Relaxed structures: Fd-3m C(110) on Fm-3m HfO2(110)

6 cells of C(110) on 3 of HfO2(110), with [1-11] along [1-1-2]; the film is strained by +0.1% and +0.1% in the plane and +0.1% along its normal. The learned potential PET-MAD placed the film on the substrate, for up to three pairs of terminations. DFT then relaxed up to 6 Å on each side of the interface, with the rest of the substrate held and the rest of the film rigid, and the same atoms of each slab alone.

The interface (C132H12Hf33O66), relaxed in r2SCAN+rVV10:
243
Lattice="3.5624 5.0379 0 -7.1247 5.0379 0 0 0 48" pbc="T T F"
O -5.343 3.824 7.21
O -1.781 3.824 7.21
O 1.782 3.824 7.21
O -5.343 6.25 7.213
O -1.781 6.25 7.213
O 1.782 6.25 7.213
Hf -3.561 5.034 7.468
Hf 0.001 5.034 7.468
Hf -3.561 10.072 7.468
Hf -1.779 2.517 8.865
Hf -5.342 7.554 8.865
Hf -1.779 7.554 8.865
O 0.001 1.262 9.037
O -3.56 3.763 9.036
O 0.002 3.763 9.036
O -3.561 6.3 9.037
O 0.001 6.3 9.037
O -3.56 8.801 9.036
O -1.78 1.262 10.817
O -5.343 3.783 10.817
O -1.781 3.783 10.817
O 1.782 3.783 10.817
O -5.343 6.3 10.817
O -1.78 6.3 10.817
Hf -0.001 0 10.889
Hf -3.563 5.038 10.889
Hf -0.001 5.038 10.889
O 0 1.26 12.603
Hf -1.781 2.519 12.603
Hf 1.781 2.519 12.603
O -3.562 3.778 12.603
O 0 3.779 12.603
O -3.562 6.297 12.603
O 0 6.297 12.603
Hf -1.781 7.557 12.603
O -3.562 8.816 12.603
Hf 0 0 14.384
O -1.781 1.259 14.384
O -5.344 3.778 14.384
O -1.781 3.778 14.384
O 1.781 3.779 14.384
Hf -3.562 5.038 14.384
Hf 0 5.038 14.384
O -5.343 6.297 14.384
O -1.781 6.297 14.384
O 0 1.26 16.165
Hf -1.781 2.519 16.165
Hf 1.781 2.519 16.165
O -3.562 3.778 16.165
O 0 3.779 16.165
O -3.562 6.297 16.165
O 0 6.297 16.165
Hf -1.781 7.557 16.165
O -3.562 8.816 16.165
Hf 0 0 17.946
O -1.781 1.259 17.946
O -5.344 3.778 17.946
O -1.781 3.778 17.946
O 1.781 3.779 17.946
Hf -3.562 5.038 17.946
Hf 0 5.038 17.946
O -5.343 6.297 17.946
O -1.781 6.297 17.946
O 0 1.26 19.727
Hf -1.781 2.519 19.727
Hf 1.781 2.519 19.727
O -3.562 3.778 19.727
O 0 3.779 19.727
O -3.562 6.297 19.727
O 0 6.297 19.727
Hf -1.781 7.557 19.727
O -3.562 8.816 19.727
O -5.37 6.236 21.435
O -5.238 3.706 21.526
O -1.878 3.75 21.527
Hf -7.071 5.04 21.539
Hf -0.006 5.016 21.545
Hf -3.602 5.088 21.465
O -1.791 6.243 21.497
O 1.805 6.248 21.477
O 1.796 3.75 21.606
O -0.031 1.361 23.208
Hf -1.801 2.464 23.241
O -3.622 6.43 23.168
O 0.031 6.359 23.161
Hf -1.78 7.416 23.263
Hf 1.736 2.59 23.402
O -0.195 3.868 23.412
O -3.231 8.943 23.444
O -3.566 3.785 23.781
O 1.866 3.891 24.919
O -1.801 6.107 24.874
O -5.401 6.238 24.869
Hf -0.098 0.169 25.048
O -1.793 1.392 24.999
Hf 0.116 5.133 25.161
Hf -3.673 5.268 25.152
O -5.421 4.141 26.018
O -0.91 3.561 26.091
C -2.872 4.46 27.243
C -1.644 8.534 27.213
C -1.332 4.168 27.282
C -0.178 0.767 27.385
C 0.997 5.048 27.425
C -0.453 5.412 27.419
C -3.771 3.305 27.484
C -4.961 6.644 27.488
C -2.626 7.44 27.468
C -4 7.707 27.503
C 0.777 1.859 27.551
C 1.955 6.073 27.567
C 0.402 2.868 28.543
C -1.963 2.057 28.552
C -1.065 3.279 28.564
C 1.316 4.076 28.558
C -5.51 4.458 28.598
C -3.144 5.3 28.582
C -4.61 5.667 28.571
C -0.78 6.202 28.613
C -2.25 6.549 28.591
C 0.107 7.45 28.608
C -4.344 8.721 28.552
C -3.418 9.909 28.567
C -0.165 0.709 29.846
C -1.357 4.081 29.847
C 1.016 4.918 29.85
C -1.66 8.669 29.85
C 0.722 1.966 29.852
C -3.733 3.241 29.881
C -2.841 4.488 29.853
C -0.47 5.339 29.862
C 1.914 6.165 29.852
C -4.924 6.575 29.856
C -2.563 7.415 29.864
C -4.035 7.835 29.851
C -1.953 1.969 31.111
C 0.422 2.809 31.111
C -1.062 3.229 31.111
C 1.313 4.068 31.111
C -5.515 4.488 31.111
C -3.14 5.328 31.111
C -4.624 5.748 31.111
C -0.765 6.168 31.111
C -2.249 6.588 31.111
C 0.125 7.427 31.111
C -4.328 8.687 31.111
C -3.437 9.946 31.111
C -0.171 0.71 32.37
C 0.719 1.969 32.37
C -3.734 3.229 32.37
C -1.359 4.069 32.37
C -2.843 4.488 32.37
C 1.016 4.908 32.37
C -0.468 5.328 32.37
C 1.907 6.168 32.37
C -4.921 6.588 32.37
C -2.546 7.427 32.37
C -4.031 7.847 32.37
C -1.656 8.687 32.37
C -1.953 1.969 33.63
C 0.422 2.809 33.63
C -1.062 3.229 33.63
C 1.313 4.068 33.63
C -5.515 4.488 33.63
C -3.14 5.328 33.63
C -4.624 5.748 33.63
C -0.765 6.168 33.63
C -2.249 6.588 33.63
C 0.125 7.427 33.63
C -4.328 8.687 33.63
C -3.437 9.946 33.63
C -0.171 0.71 34.89
C 0.719 1.969 34.89
C -3.734 3.229 34.89
C -1.359 4.069 34.89
C -2.843 4.488 34.89
C 1.016 4.908 34.89
C -0.468 5.328 34.89
C 1.907 6.168 34.89
C -4.921 6.588 34.89
C -2.546 7.427 34.89
C -4.031 7.847 34.89
C -1.656 8.687 34.89
C -1.953 1.969 36.15
C 0.422 2.809 36.15
C -1.062 3.229 36.15
C 1.313 4.068 36.15
C -5.515 4.488 36.15
C -3.14 5.328 36.15
C -4.624 5.748 36.15
C -0.765 6.168 36.15
C -2.249 6.588 36.15
C 0.125 7.427 36.15
C -4.328 8.687 36.15
C -3.437 9.946 36.15
C -0.171 0.71 37.404
C 0.719 1.97 37.403
C -3.734 3.229 37.404
C -1.359 4.069 37.404
C -2.843 4.489 37.403
C 1.016 4.908 37.404
C -0.469 5.329 37.403
C 1.906 6.168 37.403
C -4.921 6.588 37.404
C -2.546 7.427 37.404
C -4.031 7.847 37.403
C -1.656 8.687 37.403
C -1.954 1.972 38.659
C 0.421 2.812 38.659
C -1.061 3.226 38.659
C 1.314 4.066 38.659
C -5.516 4.492 38.659
C -3.141 5.331 38.659
C -4.623 5.745 38.659
C -0.766 6.171 38.659
C -2.248 6.585 38.659
C 0.127 7.424 38.659
C -4.329 8.69 38.659
C -3.436 9.943 38.659
C -0.178 0.728 39.887
C 0.726 1.952 39.887
C -3.74 3.246 39.887
C -1.365 4.086 39.887
C -2.837 4.471 39.887
C 1.01 4.926 39.887
C -0.462 5.31 39.887
C 1.913 6.15 39.887
C -4.927 6.605 39.887
C -2.552 7.445 39.887
C -4.024 7.829 39.887
C -1.649 8.669 39.887
H 0.024 0.162 40.799
H -1.848 1.678 40.798
H 0.527 2.518 40.798
H -3.538 2.681 40.799
H -1.163 3.52 40.799
H -5.41 4.197 40.798
H 1.211 4.36 40.799
H -3.036 5.037 40.798
H -0.661 5.876 40.798
H -4.726 6.039 40.799
H -2.351 6.879 40.799
H -4.223 8.396 40.798

The strained slab of Fd-3m C(110) alone (C132H12), relaxed in r2SCAN+rVV10:
144
Lattice="3.5624 5.0379 0 -7.1247 5.0379 0 0 0 26.88" pbc="T T F"
C -0.192 0.806 6.798
C 0.77 1.865 6.796
C -3.756 3.323 6.8
C -1.379 4.161 6.8
C -2.793 4.381 6.801
C 0.993 5.001 6.8
C -0.421 5.223 6.801
C 1.956 6.058 6.799
C -4.942 6.679 6.798
C -2.569 7.521 6.799
C -3.983 7.741 6.799
C -1.607 8.579 6.799
C -1.951 1.995 7.85
C 0.424 2.837 7.849
C -1.037 3.19 7.855
C 1.341 4.029 7.853
C -5.513 4.515 7.851
C -3.136 5.354 7.854
C -4.598 5.708 7.852
C -0.762 6.195 7.855
C -2.224 6.55 7.853
C 0.15 7.391 7.855
C -4.322 8.714 7.853
C -3.411 9.911 7.853
C -0.158 0.71 9.147
C 0.732 1.966 9.146
C -3.725 3.229 9.149
C -1.346 4.069 9.147
C -2.828 4.48 9.149
C 1.033 4.908 9.146
C -0.45 5.321 9.149
C 1.922 6.164 9.146
C -4.912 6.583 9.145
C -2.537 7.426 9.147
C -4.02 7.837 9.149
C -1.645 8.68 9.147
C -1.941 1.966 10.4
C 0.434 2.806 10.4
C -1.05 3.226 10.4
C 1.325 4.065 10.4
C -5.503 4.485 10.4
C -3.128 5.325 10.4
C -4.613 5.745 10.4
C -0.753 6.164 10.4
C -2.238 6.584 10.4
C 0.137 7.424 10.4
C -4.316 8.683 10.4
C -3.425 9.943 10.4
C -0.16 0.707 11.66
C 0.731 1.966 11.66
C -3.722 3.226 11.66
C -1.347 4.065 11.66
C -2.831 4.485 11.66
C 1.028 4.905 11.66
C -0.456 5.325 11.66
C 1.918 6.164 11.66
C -4.909 6.584 11.66
C -2.535 7.424 11.66
C -4.019 7.844 11.66
C -1.644 8.683 11.66
C -1.941 1.966 12.92
C 0.434 2.806 12.92
C -1.05 3.226 12.92
C 1.325 4.065 12.92
C -5.503 4.485 12.92
C -3.128 5.325 12.92
C -4.613 5.745 12.92
C -0.753 6.164 12.92
C -2.238 6.584 12.92
C 0.137 7.424 12.92
C -4.316 8.683 12.92
C -3.425 9.943 12.92
C -0.16 0.707 14.179
C 0.731 1.966 14.179
C -3.722 3.226 14.179
C -1.347 4.065 14.179
C -2.831 4.485 14.179
C 1.028 4.905 14.179
C -0.456 5.325 14.179
C 1.918 6.164 14.179
C -4.909 6.584 14.179
C -2.535 7.424 14.179
C -4.019 7.844 14.179
C -1.644 8.683 14.179
C -1.941 1.966 15.439
C 0.434 2.806 15.439
C -1.05 3.226 15.439
C 1.325 4.065 15.439
C -5.503 4.485 15.439
C -3.128 5.325 15.439
C -4.613 5.745 15.439
C -0.753 6.164 15.439
C -2.238 6.584 15.439
C 0.137 7.424 15.439
C -4.316 8.683 15.439
C -3.425 9.943 15.439
C -0.16 0.707 16.693
C 0.731 1.966 16.693
C -3.722 3.225 16.693
C -1.347 4.065 16.693
C -2.832 4.486 16.693
C 1.028 4.905 16.693
C -0.457 5.325 16.693
C 1.918 6.165 16.693
C -4.909 6.584 16.693
C -2.534 7.424 16.693
C -4.019 7.844 16.693
C -1.644 8.684 16.693
C -1.942 1.969 17.949
C 0.433 2.809 17.949
C -1.049 3.223 17.949
C 1.326 4.062 17.949
C -5.504 4.488 17.949
C -3.129 5.328 17.949
C -4.611 5.742 17.949
C -0.754 6.168 17.949
C -2.236 6.581 17.949
C 0.139 7.421 17.949
C -4.317 8.687 17.949
C -3.424 9.94 17.949
C -0.166 0.724 19.177
C 0.738 1.948 19.176
C -3.728 3.243 19.177
C -1.353 4.083 19.177
C -2.825 4.467 19.176
C 1.022 4.923 19.177
C -0.45 5.307 19.176
C 1.925 6.147 19.176
C -4.916 6.602 19.177
C -2.541 7.441 19.177
C -4.012 7.826 19.176
C -1.637 8.666 19.176
H 0.036 0.158 20.088
H -1.836 1.675 20.088
H 0.539 2.515 20.088
H -3.527 2.677 20.088
H -1.152 3.517 20.088
H -5.399 4.194 20.088
H 1.223 4.357 20.088
H -3.024 5.034 20.088
H -0.649 5.873 20.088
H -4.714 6.036 20.088
H -2.339 6.876 20.088
H -4.211 8.392 20.088
